Relaxed structures from a DFT study of interstitial H in amorphous InGaZnO4

They can include metastable forms and reference structures, such as a clean host or a free molecule. Learned potentials proposed many of the starting structures, and made any amorphous part.

A periodic cell (Ga24HIn24O96Zn24, charge -1), relaxed in HSE06:
169
Lattice="12.9211 0 0 0 12.9211 0 0 0 12.9211" pbc="T T T"
Zn 11.918 5.286 0.001
O 8.539 8.763 0.133
O 3.534 12.321 0.071
O 9.035 11.531 0.156
O 8.3 3.584 0.272
Ga 8.886 6.983 0.315
In 3.688 4.73 0.444
O 5.845 7.621 0.397
Ga 10.006 0.103 0.525
O 2.831 6.755 0.486
Ga 4.123 8.172 0.781
O 1.235 11.166 0.855
O 11.404 9.707 1.025
O 6.445 1.426 1.147
O 5.79 4.782 1.08
O 3.448 2.444 1.317
O 0.535 2.589 1.414
O 9.638 1.608 1.494
O 12.885 5.889 1.528
In 12.108 7.831 1.454
In 7.691 10.206 1.479
Ga 12.493 11.047 1.522
Ga 7.939 2.371 1.635
O 11.461 12.6 1.566
O 3.779 9.682 1.739
O 8.097 6.402 1.848
Ga 6.193 6.433 1.914
In 11.484 2.689 2.006
In 2.908 11.498 2.028
Ga 2.004 3.182 2.301
Zn 1.672 6.517 2.303
Zn 4.871 1.455 2.354
O 2.842 4.85 2.376
O 4.561 7.283 2.587
O 0.891 8.444 2.602
O 10.822 4.4 2.877
O 6.223 10.082 2.929
O 3.736 0.055 3.134
Zn 9.431 5.676 3.086
O 10.719 7.342 3.109
O 8.951 10.146 3.154
O 8.092 2.911 3.342
O 12.541 10.964 3.381
Zn 12.25 5.409 3.674
In 4.238 9.149 3.711
O 4.929 2.755 3.756
O 6.201 5.767 3.792
In 11.171 12.547 3.767
O 11.559 1.719 3.897
Ga 9.849 8.715 3.92
O 9.111 0.212 4.047
Zn 4.022 5.957 3.974
Ga 0.817 9.68 3.969
O 2.492 10.57 4.008
O 1.853 2.751 4.071
O 1.031 6.079 4.186
Zn 9.605 2.16 4.349
In 6.59 3.796 4.351
Ga 7.234 9.724 4.384
O 8.128 8.121 4.516
Ga 3.505 2.977 4.891
O 8.693 5.304 4.906
Ga 7.379 6.582 5.044
In 2.956 12.67 5.023
O 3.364 7.635 5.103
O 0.97 0.241 5.189
In 0.18 2.391 5.316
Ga 7.886 12.707 5.29
O 3.829 4.696 5.44
Ga 1.578 7.248 5.437
O 5.515 9.425 5.357
O 10.595 9.406 5.441
O 6.126 0.096 5.527
O 12.02 4.315 5.48
O 0.519 8.764 5.605
O 7.792 10.85 5.76
O 11.27 12.25 5.806
O 3.592 1.559 6.075
O 9.562 2.74 6.172
O 6.387 3.387 6.32
In 10.089 4.753 6.458
O 6.388 6.685 6.529
In 9.81 11.028 6.526
O 3.577 11.564 6.645
Ga 12.855 12.639 6.625
Zn 4.879 7.944 6.681
In 5.624 11.124 6.707
In 11.716 8.455 6.95
In 5.686 1.565 6.994
O 1.608 3.538 6.986
Zn 0.109 4.88 7.032
O 10.409 6.843 7.027
O 8.732 12.881 6.976
O 1.282 6.445 7.136
O 12.762 1.472 7.19
In 3.043 5.096 7.284
Zn 6.644 4.988 7.388
Ga 9.115 1.675 7.543
O 0.411 11.195 7.621
Zn 2.248 10.782 7.726
Zn 2.432 1.962 7.787
O 8.6 5.053 8.047
O 3.878 6.854 8.008
O 5.602 9.507 8.077
O 10.609 10.041 8.134
O 11.547 4.374 8.234
O 5.793 12.588 8.241
Ga 9.002 6.928 8.35
O 7.526 1.964 8.498
O 4.39 2.022 8.556
Zn 12.093 2.473 8.667
Zn 1.76 7.685 8.707
O 2.763 9.324 8.809
O 10.293 1.734 8.931
O 12.744 8.391 8.908
Zn 7.101 8.455 8.907
O 2.181 0.488 9.072
O 5.988 4.843 9.173
Zn 7.384 0.119 9.269
O 3.13 4.412 9.287
In 12.379 10.495 9.409
Zn 7.851 3.71 9.484
In 4.228 0.14 9.583
Ga 4.422 9.519 9.551
Zn 9.397 10.017 9.641
Ga 10.894 4.962 9.841
O 11.978 12.616 9.836
In 4.495 6.273 9.927
O 10.152 6.662 9.867
O 9 12.071 9.893
Ga 10.325 0.384 10.138
In 4.814 3.338 10.107
O 0.242 2.819 10.228
Ga 0.812 0.142 10.264
O 5.406 8.117 10.319
O 2.21 6.634 10.421
O 7.714 9.652 10.396
In 1.401 4.558 10.455
O 4.149 11.135 10.491
O 1.086 11.201 10.508
O 9.539 3.966 10.609
In 11.738 7.653 10.819
O 10.945 9.649 10.845
O 12.381 5.487 10.915
O 6.503 12.829 11.091
O 4.348 1.563 11.245
O 6.722 3.12 11.172
H 8.478 5.771 11.207
Zn 7.791 11.372 11.47
O 4.825 4.979 11.594
O 10.027 1.117 11.833
O 7.843 6.047 11.888
Zn 6.671 8.681 11.87
O 0.995 0.795 11.964
Ga 1.944 7.568 11.988
In 2.337 10.8 12.002
Zn 6.239 1.485 12.144
Ga 9.708 2.977 12.14
O 3.192 8.943 12.073
Zn 0.182 2.581 12.248
O 2.146 3.702 12.208
Zn 5.169 11.714 12.163
O 0.241 8.054 12.273
Ga 6.718 4.549 12.401
In 2.803 1.462 12.589
Zn 10.115 9.857 12.58
O 6.445 10.498 12.767
O 11.36 3.406 12.861
O 10.666 6.857 12.854
